Relaxed surfaces of Sr8Ru15P16 (P-4m2)

Miller indices refer to the conventional cell with roughly a = 8.1 Å, c = 11.1 Å. A slab's termination, or an adsorbate's site, needn't be the most stable one. Unless it was free, the lattice is the bulk crystal's, which may come from another functional.

A (001) slab (16 P, 15 Ru and 8 Sr atoms), relaxed in RPBE with the first 20 atoms held:
39
Lattice="8.1555 0 0 0 8.1555 0 0 0 26.829" pbc="T T F"
Sr 0 1.889 6.867
P 2.037 4.071 8.089
P 6.119 4.071 8.089
P 2.074 8.15 8.126
P 6.081 8.15 8.126
Ru 4.078 0.006 9.245
Ru 4.078 4.073 9.248
Ru 2.029 6.128 9.231
Ru 6.127 6.128 9.231
Ru 2.047 2.023 9.261
Ru 6.108 2.023 9.261
Ru 0 4.086 9.33
P 0 1.967 10.315
P 0 6.188 10.315
P 4.078 2.042 10.421
P 4.078 6.113 10.421
Sr 2.007 0 12.084
Sr 6.148 0 12.084
Sr 2.037 4.078 12.124
Sr 6.118 4.078 12.124
P 4.078 6.123 13.845
P 0 2.045 13.922
P 4.078 2.041 13.88
P 0 6.117 13.871
Ru 0 0.001 15.027
Ru 2.041 2.042 15.031
Ru 6.114 2.042 15.031
Ru 0 4.083 15.033
Ru 4.078 4.087 14.984
Ru 2.044 6.122 14.98
Ru 6.111 6.122 14.98
Ru 4.078 8.154 14.982
P 2.05 4.095 16.214
P 6.105 4.095 16.214
P 2.05 8.147 16.213
P 6.105 8.147 16.213
Sr 4.078 2.045 17.556
Sr 0 6.117 17.557
Sr 4.078 6.12 17.561

A (001) slab (16 P, 15 Ru and 8 Sr atoms), relaxed in RPBE with the first 19 atoms held:
39
Lattice="8.1555 0 0 0 8.1555 0 0 0 26.829" pbc="T T F"
Sr 4.078 2.043 6.808
Sr 0 6.109 6.806
Sr 4.078 6.113 6.799
P 2.04 4.082 8.153
P 6.115 4.082 8.153
P 2.041 8.153 8.151
P 6.114 8.153 8.151
Ru 2.036 2.038 9.349
Ru 6.119 2.038 9.349
Ru 0 4.075 9.348
Ru 0 0.003 9.351
Ru 4.078 4.08 9.369
Ru 2.041 6.118 9.372
Ru 6.115 6.118 9.372
Ru 4.078 8.154 9.369
P 0 2.039 10.498
P 4.078 2.036 10.488
P 0 6.116 10.498
P 4.078 6.12 10.488
Sr 2.058 4.088 12.255
Sr 6.097 4.088 12.255
Sr 2.01 8.14 12.286
Sr 6.145 8.14 12.286
P 4.078 2.044 13.93
P 0 1.971 13.984
P 4.078 6.075 14
P 0 6.167 14.022
Ru 0 4.069 15.012
Ru 2.04 2.009 15.074
Ru 6.115 2.009 15.074
Ru 2.018 6.111 15.144
Ru 6.138 6.111 15.144
Ru 4.078 8.153 15.115
Ru 4.078 4.047 15.152
P 2.063 8.147 16.218
P 6.092 8.147 16.218
P 2.016 4.043 16.279
P 6.139 4.043 16.279
Sr 0 1.879 17.496

A (001) slab with H added as an adsorbate (1 H, 16 P, 15 Ru and 8 Sr atoms), relaxed in RPBE with the first 20 atoms held:
40
Lattice="8.1555 0 0 0 8.1555 0 0 0 26.829" pbc="T T F"
Sr 0 1.889 6.867
P 2.037 4.071 8.089
P 6.119 4.071 8.089
P 2.074 8.15 8.126
P 6.081 8.15 8.126
Ru 4.078 0.006 9.245
Ru 4.078 4.073 9.248
Ru 2.029 6.128 9.231
Ru 6.127 6.128 9.231
Ru 2.047 2.023 9.261
Ru 6.108 2.023 9.261
Ru 0 4.086 9.33
P 0 1.967 10.315
P 0 6.188 10.315
P 4.078 2.042 10.421
P 4.078 6.113 10.421
Sr 2.007 0 12.084
Sr 6.148 0 12.084
Sr 2.037 4.078 12.124
Sr 6.118 4.078 12.124
P 0 6.145 13.845
P 4.078 6.144 13.843
P 0 2.009 13.903
P 4.078 2.016 13.891
Ru 2.037 2.026 15.031
Ru 6.118 2.026 15.031
Ru 0 4.077 14.957
Ru 4.078 4.085 14.969
Ru 2.044 6.129 14.967
Ru 6.112 6.129 14.967
Ru 4.078 8.149 15.022
Ru 0 8.152 15.054
P 2.024 4.09 16.157
P 6.131 4.09 16.157
P 2.052 8.139 16.254
P 6.103 8.139 16.254
Sr 0 6.071 17.487
Sr 4.078 5.989 17.608
Sr 4.078 2.2 17.656
H 4.078 4.118 19.142

A (001) slab with H added as an adsorbate (1 H, 16 P, 15 Ru and 8 Sr atoms), relaxed in RPBE with the first 19 atoms held:
40
Lattice="8.1555 0 0 0 8.1555 0 0 0 26.829" pbc="T T F"
Sr 4.078 2.043 6.808
Sr 0 6.109 6.806
Sr 4.078 6.113 6.799
P 2.04 4.082 8.153
P 6.115 4.082 8.153
P 2.041 8.153 8.151
P 6.114 8.153 8.151
Ru 2.036 2.038 9.349
Ru 6.119 2.038 9.349
Ru 0 4.075 9.348
Ru 0 0.003 9.351
Ru 4.078 4.08 9.369
Ru 2.041 6.118 9.372
Ru 6.115 6.118 9.372
Ru 4.078 8.154 9.369
P 0 2.039 10.498
P 4.078 2.036 10.488
P 0 6.116 10.498
P 4.078 6.12 10.488
Sr 6.105 4.088 12.226
Sr 2.054 4.086 12.261
Sr 2.014 8.144 12.253
Sr 6.157 8.138 12.283
P 4.07 2.056 13.927
P 0.019 1.97 14.023
P 4.081 6.074 13.983
P 0.011 6.178 14.052
Ru 0 4.074 15.038
Ru 4.073 0.002 15.091
Ru 2.054 2.007 15.118
Ru 6.111 2.025 15.059
Ru 2.038 6.128 15.146
Ru 6.133 6.095 15.127
Ru 4.102 4.052 15.151
P 2.041 4.064 16.211
P 6.094 8.14 16.179
P 6.143 4.041 16.314
P 2.08 8.143 16.251
Sr 8.097 1.799 17.481
H 1.994 4.046 17.669

A (001) slab with CH3 added as an adsorbate (1 C, 3 H, 16 P, 15 Ru and 8 Sr atoms), relaxed in RPBE with the first 20 atoms held:
43
Lattice="8.1555 0 0 0 8.1555 0 0 0 26.829" pbc="T T F"
Sr 0 1.889 6.867
P 2.037 4.071 8.089
P 6.119 4.071 8.089
P 2.074 8.15 8.126
P 6.081 8.15 8.126
Ru 4.078 0.006 9.245
Ru 4.078 4.073 9.248
Ru 2.029 6.128 9.231
Ru 6.127 6.128 9.231
Ru 2.047 2.023 9.261
Ru 6.108 2.023 9.261
Ru 0 4.086 9.33
P 0 1.967 10.315
P 0 6.188 10.315
P 4.078 2.042 10.421
P 4.078 6.113 10.421
Sr 2.007 0 12.084
Sr 6.148 0 12.084
Sr 2.037 4.078 12.124
Sr 6.118 4.078 12.124
P 0.002 6.147 13.848
P 4.079 6.146 13.842
P 0.002 2.012 13.91
P 4.079 2.016 13.895
Ru 2.04 2.028 15.038
Ru 6.12 2.028 15.037
Ru 0.002 4.079 14.965
Ru 4.08 4.088 14.966
Ru 2.047 6.13 14.968
Ru 6.112 6.13 14.967
Ru 4.08 8.148 15.025
Ru 0.002 8.154 15.058
P 2.029 4.095 16.162
P 6.131 4.095 16.16
P 2.057 8.139 16.257
P 6.103 8.139 16.256
Sr 0.002 6.085 17.493
Sr 4.081 5.963 17.637
Sr 4.082 2.218 17.676
C 4.107 4.178 19.723
H 3.224 4.735 20.115
H 4.99 4.758 20.081
H 4.132 3.284 20.386

A (001) slab with CH3 added as an adsorbate (1 C, 3 H, 16 P, 15 Ru and 8 Sr atoms), relaxed in RPBE with the first 19 atoms held:
43
Lattice="8.1555 0 0 0 8.1555 0 0 0 26.829" pbc="T T F"
Sr 4.078 2.043 6.808
Sr 0 6.109 6.806
Sr 4.078 6.113 6.799
P 2.04 4.082 8.153
P 6.115 4.082 8.153
P 2.041 8.153 8.151
P 6.114 8.153 8.151
Ru 2.036 2.038 9.349
Ru 6.119 2.038 9.349
Ru 0 4.075 9.348
Ru 0 0.003 9.351
Ru 4.078 4.08 9.369
Ru 2.041 6.118 9.372
Ru 6.115 6.118 9.372
Ru 4.078 8.154 9.369
P 0 2.039 10.498
P 4.078 2.036 10.488
P 0 6.116 10.498
P 4.078 6.12 10.488
Sr 6.106 4.084 12.225
Sr 2.05 4.084 12.259
Sr 2.006 8.147 12.251
Sr 6.153 8.137 12.283
P 4.063 2.05 13.926
P 0.012 1.967 14.036
P 4.08 6.074 13.971
P 8.153 6.173 14.052
Ru 8.152 4.072 15.047
Ru 2.049 2.013 15.126
Ru 6.101 2.018 15.066
Ru 4.097 4.051 15.14
Ru 2.033 6.125 15.13
Ru 6.123 6.09 15.131
Ru 4.062 8.152 15.087
P 2.047 4.074 16.222
P 2.069 8.136 16.242
P 6.071 8.131 16.19
P 6.133 4.037 16.317
Sr 8.07 1.758 17.471
C 2.066 4.135 18.117
H 2.752 4.934 18.429
H 2.443 3.186 18.535
H 1.065 4.384 18.513
